Relaxed structures: I4/mmm Li2CN2(101) on Cmc21 Si2N2O(110)

3 cells of Li2CN2(101) on 2 of Si2N2O(110), with [13-1] along [1-12]; the film is strained by +2.6% and −4.3% in the plane and +1.0% along its normal. The learned potential PET-MAD placed the film on the substrate, for up to three pairs of terminations. DFT then relaxed up to 6 Å on each side of the interface, with the rest of the substrate held and the rest of the film rigid, and the same atoms of each slab alone.

The strained slab of I4/mmm Li2CN2(101) alone (18 C, 36 Li and 36 N atoms), relaxed in r2SCAN+rVV10:
90
Lattice="4.8488 5.2174 0 -4.8488 5.2174 0 0 0 32" pbc="T T F"
Li 1.46 3.753 6.854
Li -3.389 5.493 6.854
Li 1.46 7.232 6.854
N 0.641 2.014 7.214
N 0.641 5.492 7.214
N 0.641 8.971 7.214
C -0.524 2.015 7.587
C -0.524 5.493 7.587
C -0.524 8.972 7.587
N -1.693 2.015 7.974
N 3.156 3.755 7.974
N -1.693 5.494 7.974
Li -2.599 3.754 8.446
Li 2.25 5.494 8.445
Li -2.599 7.233 8.446
Li -1.708 2.018 10.062
Li 3.141 3.757 10.062
Li -1.708 5.496 10.062
N -2.657 3.756 10.497
N 2.191 5.495 10.497
N -2.657 7.234 10.497
C 1.044 2.023 10.934
C 1.044 5.501 10.934
C 1.044 8.979 10.934
N -0.105 2.028 11.368
N -0.105 5.506 11.368
N -0.105 8.984 11.368
Li -1.067 3.756 11.779
Li 3.782 5.495 11.779
Li -1.067 7.235 11.779
Li -0.236 2.041 13.436
Li -0.236 5.52 13.436
Li -0.236 8.998 13.436
N -1.232 3.841 13.822
N 3.617 5.58 13.822
N -1.232 7.319 13.822
C -2.359 3.765 14.303
C 2.49 5.505 14.303
C -2.359 7.244 14.303
N 1.364 1.951 14.785
N 1.364 5.43 14.785
N 1.364 8.908 14.785
Li 0.367 3.756 15.169
Li -4.482 5.495 15.169
Li 0.367 7.235 15.169
Li 1.198 2.041 16.826
Li 1.198 5.52 16.826
Li 1.198 8.998 16.826
N 0.202 0.362 17.212
N 0.202 3.841 17.212
N 0.202 7.319 17.212
C -0.925 3.765 17.692
C 3.924 5.505 17.692
C -0.925 7.244 17.692
N -2.051 3.691 18.175
N 2.798 5.43 18.175
N -2.051 7.169 18.175
Li 1.801 3.756 18.559
Li -3.048 5.495 18.559
Li 1.801 7.235 18.559
Li -2.217 3.781 20.216
Li 2.631 5.52 20.216
Li -2.217 7.259 20.216
N 1.636 3.841 20.602
N -3.213 5.58 20.602
N 1.636 7.319 20.602
C 0.495 3.82 21.05
C -4.354 5.559 21.05
C 0.495 7.298 21.05
N -0.645 3.807 21.499
N 4.204 5.546 21.499
N -0.645 7.285 21.499
Li -1.609 2.069 21.937
Li 3.24 3.808 21.937
Li -1.609 5.548 21.937
Li -0.721 3.811 23.556
Li 4.128 5.55 23.556
Li -0.721 7.289 23.556
N -1.64 2.07 24.016
N 3.208 3.809 24.016
N -1.64 5.548 24.016
C 2.046 3.81 24.421
C -2.803 5.55 24.421
C 2.046 7.289 24.421
N 0.889 3.813 24.813
N -3.959 5.552 24.813
N 0.89 7.291 24.813
Li 0.051 2.072 25.173
Li 0.051 5.551 25.173
Li 0.051 9.029 25.173
